Relaxed point defects in SrNb2Se4 (Pbcm)

Each is one defect in a periodic cell, named by the atoms that it adds and removes. Nearby atoms may have rearranged, and its site needn't be the most stable one. Unless it was free, the lattice is the bulk crystal's, which may come from another functional.

One Nb vacancy (Nb31Se64Sr16, charge -3, atomic moments summing to 1.6 μB), relaxed in r2SCAN+rVV10:
111
Lattice="0 0 -14.069 12.2185 0 -7.0345 0 -15.4827 0" pbc="T T T"
Se 9.196 -13.27 -19.347
Nb 11.13 -11.582 -19.347
Sr 11.128 -7.738 -19.347
Se 9.246 -2.204 -19.343
Se 12.176 -13.266 -17.603
Nb 8.139 -11.623 -17.596
Se 6.142 -5.535 -17.59
Nb 10.209 -3.869 -17.582
Se 6.142 -2.227 -17.57
Se 12.078 -9.95 -17.534
Se 9.092 -13.334 -15.868
Nb 5.056 -11.651 -15.869
Sr 11.102 -0.023 -15.854
Sr 4.996 -15.445 -15.817
Nb 11.13 -11.657 -15.826
Se 3.11 -9.964 -15.841
Se 9.2 -9.968 -15.845
Sr 7.216 -7.828 -15.791
Se 9.238 -5.555 -15.83
Se 3.13 -5.543 -15.825
Nb 7.172 -3.904 -15.818
Se 9.138 -2.231 -15.826
Nb 8.142 -11.642 -14.159
Se 6.087 -13.303 -14.087
Se 12.194 -13.285 -14.065
Nb 1.941 -11.527 -14.081
Se 6.081 -10.009 -14.069
Se 12.185 -9.963 -14.085
Se 0.046 -5.518 -14.057
Nb 4.094 -3.868 -14.069
Nb 10.193 -3.878 -14.066
Se 0.059 -2.198 -14.057
Se 6.145 -2.222 -14.079
Se 6.129 -5.538 -14.043
Sr 7.19 -15.38 -12.311
Sr 1.351 -15.265 -12.314
Se 9.183 -13.25 -12.312
Se 3.195 -12.934 -12.314
Nb 11.158 -11.602 -12.317
Se 9.057 -9.99 -12.315
Se 2.641 -9.648 -12.315
Sr 4.952 -7.912 -12.305
Sr 11.062 -7.761 -12.312
Se 3.065 -5.517 -12.31
Se 9.134 -5.525 -12.31
Nb 7.168 -3.855 -12.307
Nb 1.089 -3.848 -12.308
Se 3.15 -2.19 -12.309
Se 9.226 -2.195 -12.31
Se 12.19 -13.282 -10.564
Nb 1.93 -11.53 -10.575
Se 0.045 -5.519 -10.565
Se 6.131 -5.538 -10.574
Nb 10.194 -3.877 -10.551
Se 0.059 -2.199 -10.564
Se 6.098 -13.308 -10.518
Nb 8.148 -11.641 -10.471
Se 6.091 -10.006 -10.541
Se 12.183 -9.964 -10.543
Nb 4.094 -3.868 -10.547
Se 6.145 -2.221 -10.538
Se 2.969 -13.254 -8.852
Sr 4.994 -15.45 -8.798
Se 9.094 -13.329 -8.754
Nb 11.132 -11.655 -8.798
Se 3.112 -9.973 -8.802
Se 9.201 -9.97 -8.777
Sr 1.171 -7.808 -8.847
Sr 7.222 -7.823 -8.822
Se 9.24 -5.552 -8.79
Se 3.131 -5.542 -8.794
Nb 1.068 -3.886 -8.794
Nb 7.173 -3.902 -8.795
Se 3.038 -2.219 -8.789
Se 9.14 -2.23 -8.795
Sr 11.104 -0.018 -8.766
Nb 5.083 -11.649 -8.749
Se 12.083 -9.951 -7.088
Se 6.083 -13.284 -6.993
Se 12.183 -13.261 -7.023
Nb 2.024 -11.616 -7.048
Nb 8.133 -11.622 -7.029
Se 6.088 -9.952 -7.022
Se 0.033 -5.539 -7.033
Se 6.141 -5.534 -7.027
Nb 4.088 -3.876 -7.031
Nb 10.21 -3.868 -7.034
Se 0.029 -2.222 -7.042
Se 6.144 -2.225 -7.045
Sr 7.258 -15.459 -5.269
Sr 1.14 -15.444 -5.277
Se 3.084 -13.261 -5.281
Nb 5.051 -11.592 -5.28
Se 2.97 -9.941 -5.283
Se 9.075 -9.929 -5.277
Sr 4.976 -7.743 -5.269
Se 3.027 -5.525 -5.276
Se 9.155 -5.521 -5.276
Nb 1.061 -3.86 -5.274
Nb 7.177 -3.86 -5.272
Se 3.128 -2.203 -5.275
Se 6.079 -13.276 -3.553
Nb 2.023 -11.616 -3.518
Se 6.085 -9.961 -3.522
Se 0.033 -5.539 -3.52
Nb 4.087 -3.876 -3.516
Se 0.029 -2.221 -3.509
Nb 1.069 -3.885 -1.753
Se 3.04 -2.218 -1.763
Se 2.961 -13.264 -1.718
Sr 1.165 -7.81 -1.71

Se in place of one Nb atom (Nb31Se65Sr16, charge +2, atomic moments summing to 0.8 μB), relaxed in r2SCAN+rVV10:
112
Lattice="0 0 -14.069 12.2185 0 -7.0345 0 -15.4827 0" pbc="T T T"
Se 9.205 -13.257 -19.357
Nb 11.163 -11.589 -19.346
Sr 11.081 -7.675 -19.334
Se 9.247 -2.21 -19.342
Se 12.185 -13.277 -17.602
Nb 8.154 -11.613 -17.611
Se 12.178 -9.952 -17.568
Se 6.132 -5.52 -17.597
Nb 10.18 -3.886 -17.582
Se 6.134 -2.224 -17.579
Se 9.131 -13.3 -15.883
Nb 5.126 -11.627 -15.894
Se 9.236 -9.96 -15.871
Nb 11.179 -11.64 -15.838
Se 3.118 -9.973 -15.843
Sr 7.251 -7.77 -15.847
Se 3.13 -5.547 -15.835
Se 9.234 -5.549 -15.822
Nb 7.166 -3.899 -15.831
Se 9.12 -2.231 -15.832
Sr 11.089 -0.07 -15.811
Sr 4.992 -0.028 -15.839
Nb 8.167 -11.62 -14.181
Se 6.128 -13.277 -14.14
Se 12.209 -13.273 -14.069
Nb 1.942 -11.589 -14.131
Se 6.131 -9.981 -14.122
Se 12.203 -9.962 -14.086
Se 0.025 -5.529 -14.07
Se 6.135 -5.526 -14.07
Nb 4.072 -3.885 -14.068
Nb 10.181 -3.872 -14.067
Se 0.025 -2.239 -14.082
Se 6.121 -2.24 -14.089
Sr 7.227 -15.469 -12.399
Se 2.986 -13.266 -12.429
Se 2.827 -9.863 -12.372
Se 9.196 -13.239 -12.331
Nb 11.176 -11.598 -12.326
Se 9.095 -9.978 -12.344
Sr 5.026 -7.731 -12.349
Sr 11.064 -7.701 -12.316
Se 3.027 -5.54 -12.309
Se 9.121 -5.512 -12.309
Nb 1.062 -3.869 -12.31
Nb 7.161 -3.854 -12.311
Se 3.123 -2.21 -12.314
Se 9.228 -2.196 -12.317
Sr 1.078 -0.057 -12.296
Se 4.574 -11.586 -11.529
Se 12.21 -13.266 -10.572
Nb 1.97 -11.607 -10.556
Se 12.204 -9.956 -10.562
Se 0.025 -5.528 -10.554
Se 6.134 -5.531 -10.558
Nb 4.08 -3.876 -10.554
Nb 10.187 -3.861 -10.557
Se 6.133 -2.217 -10.558
Se 6.239 -13.313 -10.465
Nb 8.239 -11.608 -10.488
Se 6.246 -9.904 -10.473
Se 0.016 -2.247 -10.54
Se 2.997 -13.282 -8.802
Nb 5.093 -11.621 -8.757
Nb 11.177 -11.631 -8.802
Se 3.094 -9.956 -8.794
Se 9.237 -9.944 -8.758
Sr 1.141 -7.728 -8.784
Se 3.133 -5.54 -8.792
Se 9.245 -5.525 -8.803
Nb 1.058 -3.9 -8.786
Nb 7.164 -3.886 -8.799
Se 3.009 -2.227 -8.803
Se 9.123 -2.221 -8.793
Sr 4.978 -0.069 -8.784
Sr 11.099 -0.068 -8.817
Se 9.135 -13.291 -8.742
Sr 7.285 -7.695 -8.709
Se 12.141 -9.935 -7.054
Se 6.094 -13.265 -7.014
Se 12.167 -13.276 -7.026
Nb 2.036 -11.611 -7.049
Nb 8.144 -11.603 -7.031
Se 6.095 -9.946 -7.029
Se 0.018 -5.522 -7.021
Se 6.124 -5.501 -7.022
Nb 4.071 -3.864 -7.034
Nb 10.187 -3.875 -7.035
Se 0.024 -2.229 -7.04
Se 6.135 -2.221 -7.041
Se 3.093 -13.255 -5.291
Nb 5.056 -11.586 -5.293
Se 2.988 -9.933 -5.296
Se 9.105 -9.931 -5.281
Sr 4.958 -7.679 -5.271
Se 3.01 -5.511 -5.28
Se 9.115 -5.522 -5.284
Nb 1.056 -3.851 -5.274
Nb 7.167 -3.847 -5.271
Se 3.128 -2.2 -5.274
Sr 1.148 -0.003 -5.282
Sr 7.274 -0.015 -5.281
Se 6.101 -13.271 -3.579
Se 6.11 -9.947 -3.559
Nb 2.039 -11.604 -3.541
Se 0.018 -5.521 -3.532
Nb 4.077 -3.871 -3.517
Se 0.031 -2.225 -3.515
Se 3.012 -13.244 -1.781
Sr 1.148 -7.747 -1.775
Nb 1.061 -3.898 -1.763
Se 3.021 -2.229 -1.758
